Relaxed surfaces of Cu3Sn (Cmcm)

Miller indices refer to the conventional cell with roughly a = 5.5 Å, b = 47.8 Å, c = 4.3 Å. A slab's termination, or an adsorbate's site, needn't be the most stable one. Unless it was free, the lattice is the bulk crystal's, which may come from another functional.

A (010) slab with H added as an adsorbate (Cu60HSn20), relaxed in RPBE with the first 66 atoms held:
81
Lattice="4.3808 5.6018 0 -4.3808 5.6018 0 0 0 37.3917" pbc="T T F"
Sn -1.095 5.602 5.787
Sn 3.286 5.602 5.787
Cu -1.095 2.801 6.257
Cu -1.095 8.403 6.257
Cu 1.095 1.417 6.794
Cu 1.095 4.185 6.794
Cu 1.095 7.019 6.794
Cu 1.095 9.787 6.794
Cu -1.095 4.266 8.343
Cu 3.286 4.266 8.343
Cu -1.095 6.938 8.343
Cu 3.286 6.938 8.343
Cu -3.286 5.602 9.008
Cu 1.095 5.602 9.008
Sn 1.095 2.801 9.263
Sn 1.095 8.403 9.263
Sn -1.095 5.602 10.829
Sn 3.286 5.602 10.829
Cu -1.095 2.801 11.033
Cu -1.095 8.403 11.033
Cu 1.095 1.427 11.737
Cu 1.095 4.174 11.737
Cu 1.095 7.029 11.737
Cu 1.095 9.776 11.737
Cu -1.095 4.221 13.274
Cu 3.286 4.221 13.274
Cu -1.095 6.982 13.274
Cu 3.286 6.982 13.274
Cu -3.286 5.602 13.96
Cu 1.095 5.602 13.96
Sn 1.095 2.801 14.192
Sn 1.095 8.403 14.192
Sn -1.095 5.602 15.752
Sn 3.286 5.602 15.752
Cu -1.095 2.801 15.947
Cu -1.095 8.403 15.947
Cu 1.095 1.473 16.691
Cu 1.095 4.129 16.691
Cu 1.095 7.075 16.691
Cu 1.095 9.73 16.691
Cu -1.095 1.473 18.201
Cu -1.095 4.129 18.201
Cu -1.095 7.075 18.201
Cu -1.095 9.73 18.201
Cu 1.095 2.801 18.944
Cu 1.095 8.403 18.944
Sn -3.286 5.602 19.14
Sn 1.095 5.602 19.14
Sn -1.095 2.801 20.699
Sn -1.095 8.403 20.699
Cu -1.095 5.602 20.932
Cu 3.286 5.602 20.932
Cu -3.286 4.221 21.618
Cu 1.095 4.221 21.618
Cu -3.286 6.982 21.618
Cu 1.095 6.982 21.618
Cu -1.095 1.427 23.154
Cu -1.095 4.174 23.154
Cu -1.095 7.029 23.154
Cu -1.095 9.776 23.154
Cu 1.095 2.801 23.859
Cu 1.095 8.403 23.859
Sn -3.286 5.602 24.063
Sn 1.095 5.602 24.063
Sn -1.095 2.801 25.629
Sn -1.095 8.403 25.629
Cu -1.087 5.602 25.809
Cu 3.277 5.602 25.809
Cu -3.286 4.264 26.534
Cu 1.095 4.279 26.541
Cu -3.286 6.939 26.534
Cu 1.095 6.924 26.541
Cu -1.105 4.219 28.08
Cu 3.296 4.219 28.08
Cu -1.105 6.985 28.08
Cu 3.296 6.985 28.08
Cu 1.095 2.808 28.591
Cu 1.095 8.396 28.591
Sn -3.286 5.602 29.098
Sn 1.095 5.602 29.105
H -3.286 5.602 30.848
